Relaxed structures from a DFT study of SiH3(NMe2) adsorbed on W(110), with half a layer of O in threefold hollows (2×1)

They can include metastable forms and reference structures, such as a clean host or a free molecule. Learned potentials proposed many of the starting structures, and made any amorphous part.

A slab (C2H9NO8SiW64), relaxed in r2SCAN+rVV10 with the first 32 atoms held:
85
Lattice="10.9511 0 0 -3.6504 10.3248 0 0 0 29" pbc="T T F"
W 0.913 1.291 5
W 3.65 1.291 5
W 6.388 1.291 5
W 9.126 1.291 5
W 0 3.872 5
W 2.738 3.872 5
W 5.476 3.872 5
W 8.213 3.872 5
W -0.913 6.453 5
W 1.825 6.453 5
W 4.563 6.453 5
W 7.301 6.453 5
W -1.825 9.034 5
W 0.913 9.034 5
W 3.65 9.034 5
W 6.388 9.034 5
W 0 0 7.235
W 2.738 0 7.235
W 5.476 0 7.235
W 8.213 0 7.235
W -0.913 2.581 7.235
W 1.825 2.581 7.235
W 4.563 2.581 7.235
W 7.301 2.581 7.235
W -1.825 5.162 7.235
W 0.913 5.162 7.235
W 3.65 5.162 7.235
W 6.388 5.162 7.235
W -2.738 7.744 7.235
W 0 7.744 7.235
W 2.738 7.744 7.235
W 5.476 7.744 7.235
W 3.633 1.309 9.443
W 2.714 3.871 9.436
W 1.809 6.462 9.444
W 0.9 9.062 9.442
W 0.896 1.3 9.503
W 6.384 1.303 9.5
W 9.108 1.299 9.465
W -0.03 3.887 9.513
W 5.469 3.881 9.497
W 8.192 3.884 9.484
W -0.921 6.486 9.499
W 4.565 6.455 9.489
W 7.3 6.45 9.497
W 3.644 9.043 9.491
W 6.387 9.037 9.473
W -1.823 9.055 9.491
W 4.445 2.65 11.635
W 3.517 5.219 11.623
W 2.637 7.843 11.631
W 5.386 0.079 11.652
W 10.858 0.079 11.669
W 1.835 2.542 11.707
W 7.303 2.549 11.716
W 9.951 2.661 11.692
W 0.941 5.127 11.698
W 0.025 7.727 11.678
W 5.46 7.716 11.704
W -0.902 10.287 11.694
W 4.586 10.301 11.717
W 6.359 5.126 11.798
W 9.02 5.208 11.775
W 8.086 7.773 11.78
O 4.856 6.069 12.822
O 1.333 0.894 12.856
O 6.807 0.896 12.857
O 5.842 3.416 12.861
O 0.445 3.464 12.873
O -0.25 6.143 12.903
O 4.072 8.647 12.855
O -1.261 8.707 12.889
H 8.915 4.75 13.546
H 7.366 7.776 13.472
Si 8.247 6.285 13.921
N 6.834 5.534 14.607
H 7.696 3.608 14.769
H 5.717 7.322 14.831
H -1.778 6.797 14.963
C 7.003 4.258 15.301
C 5.876 6.368 15.331
H 6.042 3.746 15.364
H 4.913 5.858 15.395
H 7.388 4.418 16.317
H 6.238 6.566 16.348

A slab (C2H9NO8SiW64), relaxed in r2SCAN+rVV10 with the first 32 atoms held:
85
Lattice="10.9511 0 0 -3.6504 10.3248 0 0 0 29" pbc="T T F"
W 0.913 1.291 5
W 3.65 1.291 5
W 6.388 1.291 5
W 9.126 1.291 5
W 0 3.872 5
W 2.738 3.872 5
W 5.476 3.872 5
W 8.213 3.872 5
W -0.913 6.453 5
W 1.825 6.453 5
W 4.563 6.453 5
W 7.301 6.453 5
W -1.825 9.034 5
W 0.913 9.034 5
W 3.65 9.034 5
W 6.388 9.034 5
W 0 0 7.235
W 2.738 0 7.235
W 5.476 0 7.235
W 8.213 0 7.235
W -0.913 2.581 7.235
W 1.825 2.581 7.235
W 4.563 2.581 7.235
W 7.301 2.581 7.235
W -1.825 5.162 7.235
W 0.913 5.162 7.235
W 3.65 5.162 7.235
W 6.388 5.162 7.235
W -2.738 7.744 7.235
W 0 7.744 7.235
W 2.738 7.744 7.235
W 5.476 7.744 7.235
W 0.902 1.298 9.496
W 3.633 1.302 9.462
W 6.376 1.301 9.502
W 9.108 1.303 9.461
W -0.009 3.878 9.496
W 2.725 3.882 9.466
W 5.456 3.891 9.51
W 8.195 3.882 9.459
W -0.919 6.462 9.495
W 1.816 6.461 9.466
W 4.563 6.468 9.495
W 7.284 6.465 9.458
W -1.835 9.043 9.499
W 0.893 9.047 9.456
W 3.643 9.047 9.495
W 6.373 9.054 9.456
W 2.641 7.845 11.638
W 5.375 0.084 11.668
W 10.851 0.083 11.662
W 1.832 2.548 11.71
W 7.312 2.554 11.716
W 4.461 2.664 11.676
W 9.933 2.661 11.663
W 0.897 5.136 11.696
W 6.398 5.136 11.714
W 3.529 5.209 11.736
W 9.016 5.249 11.66
W 0.015 7.719 11.714
W 5.485 7.708 11.704
W 8.119 7.825 11.662
W -0.896 10.297 11.717
W 4.575 10.3 11.716
O 1.333 0.897 12.859
O 6.805 0.9 12.865
O 0.432 3.479 12.858
O 5.912 3.478 12.871
O -0.484 6.065 12.862
O 5.069 6.093 12.899
O -1.404 8.646 12.861
O 4.078 8.646 12.857
H 2.599 5.311 13.366
H 4.39 4.275 14.938
Si 3.174 5.098 14.866
H 2.368 8.375 15.032
H 4.869 8.052 15.116
H 1.935 4.45 15.354
N 3.397 6.611 15.577
H 1.334 7.031 15.556
H 5.49 6.482 15.651
C 2.285 7.536 15.734
C 4.7 7.217 15.802
H 4.76 7.591 16.83
H 2.271 7.943 16.751

A slab (C2H9NO8SiW64), relaxed in r2SCAN+rVV10 with the first 32 atoms held:
85
Lattice="10.9511 0 0 -3.6504 10.3248 0 0 0 29" pbc="T T F"
W 0.913 1.291 5
W 3.65 1.291 5
W 6.388 1.291 5
W 9.126 1.291 5
W 0 3.872 5
W 2.738 3.872 5
W 5.476 3.872 5
W 8.213 3.872 5
W -0.913 6.453 5
W 1.825 6.453 5
W 4.563 6.453 5
W 7.301 6.453 5
W -1.825 9.034 5
W 0.913 9.034 5
W 3.65 9.034 5
W 6.388 9.034 5
W 0 0 7.235
W 2.738 0 7.235
W 5.476 0 7.235
W 8.213 0 7.235
W -0.913 2.581 7.235
W 1.825 2.581 7.235
W 4.563 2.581 7.235
W 7.301 2.581 7.235
W -1.825 5.162 7.235
W 0.913 5.162 7.235
W 3.65 5.162 7.235
W 6.388 5.162 7.235
W -2.738 7.744 7.235
W 0 7.744 7.235
W 2.738 7.744 7.235
W 5.476 7.744 7.235
W 3.638 1.316 9.442
W 2.719 3.893 9.445
W 1.801 6.458 9.444
W 0.896 9.047 9.447
W 0.915 1.305 9.496
W 6.383 1.298 9.491
W 9.12 1.294 9.47
W -0.014 3.878 9.497
W 5.468 3.884 9.493
W 8.193 3.878 9.456
W -0.937 6.468 9.51
W 4.555 6.46 9.486
W 7.295 6.472 9.489
W 3.639 9.036 9.479
W 6.394 9.035 9.489
W -1.84 9.052 9.521
W 5.391 0.102 11.638
W 4.466 2.667 11.649
W 3.536 5.242 11.641
W 2.624 7.836 11.634
W 2.756 0.002 11.678
W 1.83 2.549 11.692
W 7.314 2.558 11.71
W 9.94 2.667 11.651
W 0.922 5.133 11.704
W 6.394 5.131 11.705
W 9.033 5.227 11.661
W 0.018 7.722 11.688
W 5.442 7.691 11.697
W 4.56 10.296 11.722
W 7.177 10.318 11.78
W 8.083 7.788 11.921
O 0.417 3.484 12.848
O 5.889 3.481 12.85
O 4.935 6.023 12.847
O 6.808 0.912 12.862
O 1.441 0.964 12.88
O -0.484 6.053 12.854
O 4.05 8.602 12.856
O -1.202 8.754 12.884
H 9.627 0.404 13.095
Si 7.136 8.927 14.143
N 8.031 7.362 14.331
H 6.235 6.216 14.414
H 7.739 5.286 14.603
H 5.786 8.67 14.698
C 7.232 6.229 14.838
H -1.067 8.252 14.904
H -3.081 9.903 14.987
H -1.152 6.492 15.09
C -1.708 7.425 15.182
H 7.138 6.302 15.927
H -2.023 7.554 16.223

A slab (C2H9NO8SiW64), relaxed in r2SCAN+rVV10 with the first 32 atoms held:
85
Lattice="10.9511 0 0 -3.6504 10.3248 0 0 0 29" pbc="T T F"
W 0.913 1.291 5
W 3.65 1.291 5
W 6.388 1.291 5
W 9.126 1.291 5
W 0 3.872 5
W 2.738 3.872 5
W 5.476 3.872 5
W 8.213 3.872 5
W -0.913 6.453 5
W 1.825 6.453 5
W 4.563 6.453 5
W 7.301 6.453 5
W -1.825 9.034 5
W 0.913 9.034 5
W 3.65 9.034 5
W 6.388 9.034 5
W 0 0 7.235
W 2.738 0 7.235
W 5.476 0 7.235
W 8.213 0 7.235
W -0.913 2.581 7.235
W 1.825 2.581 7.235
W 4.563 2.581 7.235
W 7.301 2.581 7.235
W -1.825 5.162 7.235
W 0.913 5.162 7.235
W 3.65 5.162 7.235
W 6.388 5.162 7.235
W -2.738 7.744 7.235
W 0 7.744 7.235
W 2.738 7.744 7.235
W 5.476 7.744 7.235
W 0.903 1.303 9.502
W 3.633 1.304 9.462
W 6.38 1.297 9.499
W 9.109 1.302 9.463
W -0.008 3.878 9.494
W 2.72 3.885 9.464
W 5.464 3.884 9.501
W 8.196 3.885 9.451
W -0.922 6.462 9.495
W 1.811 6.47 9.465
W 4.558 6.458 9.501
W 7.287 6.464 9.462
W -1.838 9.045 9.499
W 0.892 9.047 9.455
W 3.642 9.043 9.5
W 6.369 9.047 9.464
W 9.913 2.686 11.63
W 5.375 0.076 11.665
W 10.848 0.084 11.668
W 1.839 2.559 11.717
W 7.321 2.551 11.711
W 4.454 2.678 11.669
W 0.903 5.146 11.721
W 6.401 5.14 11.711
W 3.552 5.223 11.689
W 9.045 5.25 11.663
W -0.01 7.731 11.706
W 5.488 7.712 11.715
W 8.106 7.83 11.668
W 2.625 7.86 11.658
W -0.902 10.312 11.715
W 4.569 10.288 11.717
O 1.332 0.905 12.869
O 6.8 0.9 12.861
O 5.911 3.475 12.86
H 2.309 5.987 12.863
O -0.477 6.094 12.88
O 5.021 6.059 12.873
O 4.093 8.646 12.87
O -1.407 8.666 12.857
O 0.481 3.427 13.076
H 9.714 0.185 14.661
H 8.013 2.06 14.798
Si 0.34 3.264 14.774
N 10.077 2.186 15.24
H 1.666 2.777 15.204
H -0.007 4.623 15.227
H 0.388 0.506 15.287
H 8.577 3.665 15.29
C 10.286 0.759 15.407
C 8.697 2.595 15.466
H 9.953 0.439 16.4
H 8.399 2.378 16.498

A slab (C2H9NO8SiW64), relaxed in r2SCAN+rVV10 with the first 32 atoms held:
85
Lattice="10.9511 0 0 -3.6504 10.3248 0 0 0 29" pbc="T T F"
W 0.913 1.291 5
W 3.65 1.291 5
W 6.388 1.291 5
W 9.126 1.291 5
W 0 3.872 5
W 2.738 3.872 5
W 5.476 3.872 5
W 8.213 3.872 5
W -0.913 6.453 5
W 1.825 6.453 5
W 4.563 6.453 5
W 7.301 6.453 5
W -1.825 9.034 5
W 0.913 9.034 5
W 3.65 9.034 5
W 6.388 9.034 5
W 0 0 7.235
W 2.738 0 7.235
W 5.476 0 7.235
W 8.213 0 7.235
W -0.913 2.581 7.235
W 1.825 2.581 7.235
W 4.563 2.581 7.235
W 7.301 2.581 7.235
W -1.825 5.162 7.235
W 0.913 5.162 7.235
W 3.65 5.162 7.235
W 6.388 5.162 7.235
W -2.738 7.744 7.235
W 0 7.744 7.235
W 2.738 7.744 7.235
W 5.476 7.744 7.235
W 1.822 6.46 9.446
W 0.906 1.299 9.495
W 3.635 1.299 9.452
W 6.376 1.301 9.504
W 9.106 1.304 9.465
W -0.018 3.878 9.492
W 2.729 3.878 9.463
W 5.464 3.886 9.499
W 8.188 3.884 9.463
W -0.917 6.46 9.492
W 4.559 6.459 9.514
W 7.28 6.472 9.466
W 0.907 9.044 9.463
W 3.647 9.043 9.502
W -1.827 9.05 9.492
W 6.371 9.056 9.461
W 4.463 2.642 11.646
W 8.137 7.88 11.647
W 5.377 0.089 11.668
W 10.864 0.091 11.673
W 1.825 2.524 11.7
W 7.3 2.58 11.722
W 9.922 2.67 11.662
W 0.91 5.111 11.673
W 3.455 5.206 11.708
W 6.374 5.154 11.716
W 9.008 5.271 11.684
W 0.044 7.72 11.697
W 5.482 7.74 11.707
W 2.699 7.785 11.663
W -0.887 10.294 11.709
W 4.582 10.316 11.72
O -0.412 6.045 12.849
H 8.092 6.331 12.848
O 1.335 0.893 12.869
O 6.813 0.92 12.859
O 0.415 3.464 12.857
O 5.87 3.496 12.89
O -1.335 8.653 12.864
O 4.091 8.685 12.877
O 5.724 6.346 13.319
N 3.408 5.154 14.212
H 2.309 6.981 14.389
H 4.11 3.161 14.502
H 2.335 3.346 14.478
H 1.325 5.507 14.458
Si 4.954 5.916 14.689
C 3.276 3.792 14.803
C 2.272 5.955 14.757
H 5.758 4.929 15.436
H 4.658 7.124 15.485
H 3.262 3.854 15.898
H 2.313 5.975 15.853

A slab (C2H9NO8SiW64), relaxed in rev-vdW-DF2 with the first 32 atoms held:
85
Lattice="10.9873 0 0 -3.6624 10.3589 0 0 0 29.0957" pbc="T T F"
W 0.916 1.295 5.017
W 3.662 1.295 5.017
W 6.409 1.295 5.017
W 9.156 1.295 5.017
W 0 3.885 5.017
W 2.747 3.885 5.017
W 5.494 3.885 5.017
W 8.24 3.885 5.017
W -0.916 6.474 5.017
W 1.831 6.474 5.017
W 4.578 6.474 5.017
W 7.325 6.474 5.017
W -1.831 9.064 5.017
W 0.916 9.064 5.017
W 3.662 9.064 5.017
W 6.409 9.064 5.017
W 0 0 7.259
W 2.747 0 7.259
W 5.494 0 7.259
W 8.24 0 7.259
W -0.916 2.59 7.259
W 1.831 2.59 7.259
W 4.578 2.59 7.259
W 7.325 2.59 7.259
W -1.831 5.179 7.259
W 0.916 5.179 7.259
W 3.662 5.179 7.259
W 6.409 5.179 7.259
W -2.747 7.77 7.259
W 0 7.77 7.259
W 2.747 7.77 7.259
W 5.494 7.77 7.259
W 0.897 1.304 9.532
W 3.644 1.316 9.472
W 6.404 1.307 9.529
W 9.137 1.304 9.493
W -0.032 3.9 9.541
W 2.722 3.886 9.467
W 5.487 3.894 9.527
W 8.22 3.897 9.511
W -0.927 6.507 9.529
W 1.813 6.485 9.473
W 4.579 6.477 9.518
W 7.324 6.473 9.523
W -1.831 9.085 9.52
W 0.902 9.093 9.471
W 3.655 9.072 9.521
W 6.408 9.069 9.501
W 5.398 0.087 11.689
W 10.89 0.085 11.704
W 1.835 2.557 11.74
W 7.322 2.561 11.749
W 4.456 2.665 11.675
W 9.978 2.672 11.727
W 0.935 5.149 11.73
W 3.524 5.245 11.663
W 5.474 7.744 11.736
W 0.017 7.757 11.71
W 2.64 7.876 11.67
W -0.911 10.326 11.725
W 4.595 10.338 11.75
W 6.373 5.147 11.821
W 9.044 5.226 11.812
W 8.11 7.8 11.817
O 1.341 0.901 12.9
O 6.832 0.903 12.902
O 5.865 3.438 12.904
O 0.447 3.481 12.918
O 4.879 6.092 12.87
O -0.256 6.17 12.947
O -1.268 8.74 12.932
O 4.087 8.678 12.9
H 7.361 7.813 13.505
H 8.933 4.775 13.601
Si 8.279 6.321 13.978
N 6.868 5.581 14.702
H 7.734 3.647 14.847
H 5.759 7.385 14.911
H -1.763 6.852 15.008
H 6.058 3.775 15.428
C 7.028 4.294 15.383
C 5.906 6.421 15.416
H 4.929 5.916 15.47
H 7.402 4.439 16.414
H 6.258 6.619 16.447

A slab (C2H9NO8SiW64), relaxed in vdW-DF2 with the first 32 atoms held:
85
Lattice="11.2424 0 0 -3.7475 10.5994 0 0 0 29.7714" pbc="T T F"
W 0.937 1.325 5.133
W 3.747 1.325 5.133
W 6.558 1.325 5.133
W 9.369 1.325 5.133
W 0 3.975 5.133
W 2.811 3.975 5.133
W 5.622 3.975 5.133
W 8.431 3.975 5.133
W -0.937 6.625 5.133
W 1.873 6.625 5.133
W 4.684 6.625 5.133
W 7.495 6.625 5.133
W -1.874 9.274 5.133
W 0.937 9.274 5.133
W 3.747 9.274 5.133
W 6.558 9.274 5.133
W 0 0 7.428
W 2.811 0 7.428
W 5.622 0 7.428
W 8.431 0 7.428
W -0.937 2.65 7.428
W 1.873 2.65 7.428
W 4.684 2.65 7.428
W 7.495 2.65 7.428
W -1.874 5.299 7.428
W 0.937 5.299 7.428
W 3.747 5.299 7.428
W 6.558 5.299 7.428
W -2.811 7.95 7.428
W 0 7.95 7.428
W 2.811 7.95 7.428
W 5.622 7.95 7.428
W 3.729 1.35 9.694
W 9.351 1.331 9.715
W 2.785 3.978 9.691
W 5.617 3.985 9.748
W 8.417 3.987 9.73
W 1.855 6.635 9.696
W 4.684 6.629 9.738
W 7.499 6.627 9.739
W 0.922 9.305 9.691
W 3.74 9.284 9.744
W 6.559 9.279 9.724
W 0.922 1.335 9.758
W 6.555 1.337 9.753
W -0.032 3.992 9.769
W -0.949 6.657 9.763
W -1.873 9.294 9.753
W 3.598 5.367 11.943
W 2.692 8.06 11.941
W 5.515 0.091 11.959
W 11.135 0.082 11.98
W 1.894 2.611 12.02
W 7.514 2.607 12.023
W 4.551 2.728 11.953
W 10.197 2.729 11.999
W 6.523 5.249 12.043
W 0.971 5.262 12.008
W 0.037 7.933 11.988
W 5.611 7.908 12.002
W -0.911 10.563 12.005
W 4.724 10.567 12.027
W 9.216 5.35 12.112
W 8.277 7.961 12.111
O 1.368 0.911 13.18
O 6.994 0.91 13.179
O 6.022 3.524 13.177
O 0.447 3.55 13.196
O 5.027 6.209 13.151
O -0.245 6.311 13.225
O -1.289 8.944 13.207
O 4.187 8.862 13.177
H 7.688 7.913 13.903
H 9.11 4.953 13.957
Si 8.473 6.457 14.39
N 7.086 5.791 15.215
H -1.732 6.992 15.3
H 7.881 3.823 15.369
H 6.016 7.626 15.371
H 6.171 3.972 15.789
H 5.101 6.188 15.831
C 7.147 4.461 15.859
C 6.086 6.661 15.871
H 7.421 4.551 16.919
H 6.35 6.834 16.923

A slab (C2H9NO8SiW64), relaxed in rev-vdW-DF2 with the first 32 atoms held:
85
Lattice="10.9873 0 0 -3.6624 10.3589 0 0 0 29.0957" pbc="T T F"
W 0.916 1.295 5.017
W 3.662 1.295 5.017
W 6.409 1.295 5.017
W 9.156 1.295 5.017
W 0 3.885 5.017
W 2.747 3.885 5.017
W 5.494 3.885 5.017
W 8.24 3.885 5.017
W -0.916 6.474 5.017
W 1.831 6.474 5.017
W 4.578 6.474 5.017
W 7.325 6.474 5.017
W -1.831 9.064 5.017
W 0.916 9.064 5.017
W 3.662 9.064 5.017
W 6.409 9.064 5.017
W 0 0 7.259
W 2.747 0 7.259
W 5.494 0 7.259
W 8.24 0 7.259
W -0.916 2.59 7.259
W 1.831 2.59 7.259
W 4.578 2.59 7.259
W 7.325 2.59 7.259
W -1.831 5.179 7.259
W 0.916 5.179 7.259
W 3.662 5.179 7.259
W 6.409 5.179 7.259
W -2.747 7.77 7.259
W 0 7.77 7.259
W 2.747 7.77 7.259
W 5.494 7.77 7.259
W 0.906 1.305 9.529
W 3.645 1.311 9.49
W 6.4 1.302 9.527
W 9.138 1.306 9.491
W -0.012 3.888 9.52
W 2.726 3.899 9.495
W 5.479 3.901 9.531
W 8.221 3.9 9.48
W -0.922 6.48 9.526
W 1.818 6.489 9.497
W 4.576 6.481 9.529
W 7.311 6.487 9.491
W -1.843 9.074 9.528
W 0.893 9.079 9.482
W 3.653 9.073 9.525
W 6.391 9.079 9.491
W 5.39 0.086 11.703
W 10.879 0.087 11.7
W 1.835 2.561 11.748
W 7.338 2.565 11.74
W 4.461 2.69 11.705
W 9.94 2.701 11.669
W 3.56 5.232 11.743
W 6.415 5.162 11.744
W 9.075 5.275 11.699
W 5.501 7.738 11.746
W -0.003 7.754 11.742
W 2.64 7.902 11.679
W 8.132 7.862 11.703
W -0.908 10.345 11.747
W 4.583 10.329 11.749
W 0.921 5.172 11.773
O 1.338 0.904 12.914
O 6.831 0.91 12.907
O 5.935 3.493 12.903
O -0.481 6.115 12.929
O 5.031 6.087 12.925
O -1.401 8.693 12.901
O 4.104 8.676 12.909
O 0.467 3.434 13.108
H 2.267 5.609 13.061
H 9.505 0.359 14.787
Si 0.337 3.324 14.836
H 7.952 2.384 14.896
N 10.033 2.343 15.337
H 1.637 2.743 15.252
H 0.091 4.723 15.256
H 0.193 0.569 15.365
H 8.653 3.947 15.395
C 10.143 0.9 15.513
C 8.687 2.862 15.568
H 9.818 0.611 16.528
H 8.373 2.665 16.609

A slab (C2H9NO8SiW64), relaxed in vdW-DF2 with the first 32 atoms held:
85
Lattice="11.2424 0 0 -3.7475 10.5994 0 0 0 29.7714" pbc="T T F"
W 0.937 1.325 5.133
W 3.747 1.325 5.133
W 6.558 1.325 5.133
W 9.369 1.325 5.133
W 0 3.975 5.133
W 2.811 3.975 5.133
W 5.622 3.975 5.133
W 8.431 3.975 5.133
W -0.937 6.625 5.133
W 1.873 6.625 5.133
W 4.684 6.625 5.133
W 7.495 6.625 5.133
W -1.874 9.274 5.133
W 0.937 9.274 5.133
W 3.747 9.274 5.133
W 6.558 9.274 5.133
W 0 0 7.428
W 2.811 0 7.428
W 5.622 0 7.428
W 8.431 0 7.428
W -0.937 2.65 7.428
W 1.873 2.65 7.428
W 4.684 2.65 7.428
W 7.495 2.65 7.428
W -1.874 5.299 7.428
W 0.937 5.299 7.428
W 3.747 5.299 7.428
W 6.558 5.299 7.428
W -2.811 7.95 7.428
W 0 7.95 7.428
W 2.811 7.95 7.428
W 5.622 7.95 7.428
W 3.731 1.342 9.712
W 9.351 1.335 9.712
W -0.011 3.977 9.748
W 2.787 3.99 9.72
W 8.412 3.991 9.7
W 1.862 6.637 9.724
W 7.482 6.638 9.713
W 0.913 9.288 9.7
W 3.741 9.285 9.747
W 6.54 9.29 9.711
W 0.931 1.335 9.753
W 6.551 1.332 9.751
W 5.608 3.994 9.756
W -0.939 6.629 9.752
W 4.687 6.632 9.757
W -1.882 9.284 9.752
W 10.161 2.766 11.938
W 2.693 8.096 11.945
W 5.512 0.08 11.977
W 11.125 0.083 11.97
W 1.888 2.607 12.027
W 7.527 2.615 12.016
W 4.551 2.758 11.976
W 3.636 5.335 12.032
W 6.583 5.273 12.021
W 9.284 5.392 11.972
W 0.019 7.922 12.019
W 5.648 7.903 12.025
W 8.313 8.041 11.975
W -0.906 10.572 12.023
W 4.713 10.56 12.027
W 0.972 5.282 12.066
O 1.379 0.906 13.189
O 6.994 0.919 13.185
O 6.084 3.56 13.181
O -0.488 6.248 13.211
O 5.151 6.218 13.208
O -1.425 8.882 13.178
O 4.207 8.864 13.186
O 0.459 3.471 13.432
H 2.321 5.593 13.393
Si 0.39 3.392 15.176
H 10.357 0.144 15.308
H 8.478 1.892 15.364
H 1.772 3.069 15.567
H -0.081 4.728 15.569
H 0.735 0.649 15.812
N -0.694 2.217 15.777
H 8.893 3.545 15.853
C 10.914 0.802 15.99
C 9.116 2.49 16.024
H 10.676 0.503 17.017
H 8.859 2.246 17.06
